Relaxed surfaces of GeAl2NbTi2Pt3 (Imm2)

Miller indices refer to the conventional cell with roughly a = 4.2 Å, b = 12.8 Å, c = 6.0 Å. A slab's termination, or an adsorbate's site, needn't be the most stable one. Unless it was free, the lattice is the bulk crystal's, which may come from another functional.

A (031) slab (6 Al, 3 Ge, 3 Nb, 9 Pt and 6 Ti atoms, net moment 1.2 μB), relaxed in r2SCAN with the first 9 atoms held:
27
Lattice="4.19 0 0 2.095 11.0893 0 0 0 23.5358" pbc="T T F"
Ti 2.095 1.216 10.876
Ti 4.19 4.913 10.875
Nb 2.095 8.622 10.885
Pt 4.19 2.477 11.743
Pt 2.095 6.151 11.775
Pt 4.19 9.848 11.751
Ge 4.19 0.015 12.64
Al 2.095 3.724 12.613
Al 4.19 7.387 12.661
Nb 2.095 3.673 7.483
Ti 4.19 7.381 7.592
Ti 2.095 11.052 7.56
Pt 2.095 1.235 8.288
Pt 4.19 4.9 8.257
Pt 2.095 8.62 8.272
Al 4.19 9.875 9.12
Al 4.19 2.46 9.155
Ge 2.095 6.153 9.152
Nb 4.19 2.459 14.39
Ti 2.095 6.17 14.381
Ti 4.19 9.867 14.36
Pt 2.095 3.705 15.184
Pt 4.19 7.424 15.199
Pt 2.095 11.088 15.199
Ge 4.19 4.971 15.751
Al 2.095 8.678 15.844
Al 2.095 1.216 15.898

A (101) slab (6 Al, 3 Ge, 3 Nb, 9 Pt and 6 Ti atoms), relaxed in r2SCAN with the first 9 atoms held:
27
Lattice="7.348 0 0 -3.674 6.4023 0 0 0 23.3754" pbc="T T F"
Ge 4.974 0 10.835
Al 1.295 2.163 10.832
Al -2.379 4.239 10.832
Pt 2.515 0 11.678
Pt -1.148 2.154 11.686
Pt 2.526 4.249 11.686
Nb 0.087 0 12.543
Ti 3.748 2.133 12.534
Ti 0.074 4.269 12.534
Al 3.743 2.133 7.668
Al 0.069 4.269 7.668
Ge 0.064 0 7.753
Pt 4.975 0 8.287
Pt 1.284 2.174 8.285
Pt -2.39 4.228 8.285
Nb 2.521 0 9.06
Ti -1.164 2.13 9.089
Ti 2.51 4.272 9.089
Ge 2.536 0 14.297
Al -1.145 2.143 14.282
Al 2.529 4.259 14.282
Pt 3.767 2.152 15.129
Pt 0.093 4.251 15.129
Pt 0.057 0 15.161
Ti 1.302 2.138 15.806
Ti -2.372 4.265 15.806
Nb 4.982 0 15.898

A (010) slab (4 Al, 2 Ge, 2 Nb, 6 Pt and 4 Ti atoms, net moment 1.5 μB), relaxed in r2SCAN with the first 6 atoms held:
18
Lattice="4.19 0 0 0 6.0363 0 0 0 25.4513" pbc="T T F"
Al 0 0.013 11.629
Pt 2.095 4.529 11.639
Ti 0 2.998 11.659
Pt 0 1.497 13.792
Ge 2.095 3.037 13.792
Nb 2.095 6.032 13.792
Ge 0 0.077 7.347
Nb 0 2.893 7.446
Pt 2.095 4.475 7.504
Ti 2.095 6.014 9.517
Pt 0 1.548 9.558
Al 2.095 3.033 9.559
Al 0 0 15.912
Ti 0 3.031 15.894
Pt 2.095 4.537 15.98
Pt 0 1.487 17.92
Al 2.095 2.849 17.901
Ti 2.095 6.035 17.997

A (011) slab (4 Al, 2 Ge, 2 Nb, 6 Pt and 4 Ti atoms, net moment 1 μB), relaxed in r2SCAN with the first 8 atoms held:
18
Lattice="4.19 0 0 2.095 7.0781 0 0 0 25.2688" pbc="T T F"
Al 4.19 6.414 10.606
Pt 2.095 1.925 11.026
Ti 2.095 4.495 11.474
Ge 4.19 2.582 12.419
Pt 4.19 5.166 12.85
Ti 2.095 0.636 13.293
Al 2.095 5.823 14.221
Pt 4.19 1.27 14.687
Pt 4.19 2.67 7.529
Ti 4.19 5.153 8.017
Al 2.095 3.249 8.746
Pt 2.095 5.801 9.23
Nb 4.19 1.282 9.674
Nb 4.19 3.853 15.114
Al 2.095 2.033 15.993
Pt 2.095 4.611 16.418
Ti 4.19 0.152 16.926
Ge 4.19 5.674 17.348

A (051) slab (10 Al, 5 Ge, 5 Nb, 15 Pt and 10 Ti atoms, net moment 2.5 μB), relaxed in r2SCAN with the first 17 atoms held:
45
Lattice="4.19 0 0 2.095 16.3927 0 0 0 26.9404" pbc="T T F"
Ti 4.19 1.093 11.314
Al 2.095 7.502 11.746
Pt 2.095 2.51 11.893
Nb 4.19 13.889 12.105
Al 4.19 3.913 12.478
Pt 2.095 15.271 12.691
Ti 2.095 10.262 12.884
Ge 2.095 0.295 13.293
Pt 4.19 11.664 13.501
Ti 4.19 6.65 13.671
Al 2.095 13.059 14.103
Pt 2.095 8.067 14.25
Nb 2.095 3.053 14.463
Al 4.19 9.47 14.835
Pt 4.19 4.435 15.049
Ti 2.095 15.819 15.242
Ge 2.095 5.852 15.65
Nb 4.19 2.921 7.541
Pt 2.095 4.247 8.172
Ti 4.19 15.579 8.352
Ge 4.19 5.742 8.558
Pt 4.19 0.611 8.8
Ti 2.095 11.975 9.181
Al 2.095 2.001 9.37
Pt 4.19 13.35 9.555
Nb 4.19 8.212 9.719
Al 2.095 14.751 10.112
Pt 2.095 9.656 10.301
Ti 2.095 4.728 10.611
Ge 4.19 11.079 10.916
Pt 4.19 6.142 11.188
Pt 2.095 0.823 15.865
Ti 4.19 12.209 16.042
Al 4.19 2.2 16.406
Pt 2.095 13.608 16.575
Nb 2.095 8.553 16.862
Al 4.19 14.931 16.993
Pt 4.19 9.949 17.356
Ti 4.19 4.928 17.604
Ge 2.095 11.305 17.616
Pt 2.095 6.287 18.164
Ti 2.095 1.314 18.32
Al 4.19 7.64 18.579
Pt 4.19 2.727 18.871
Al 2.095 4.05 19.329
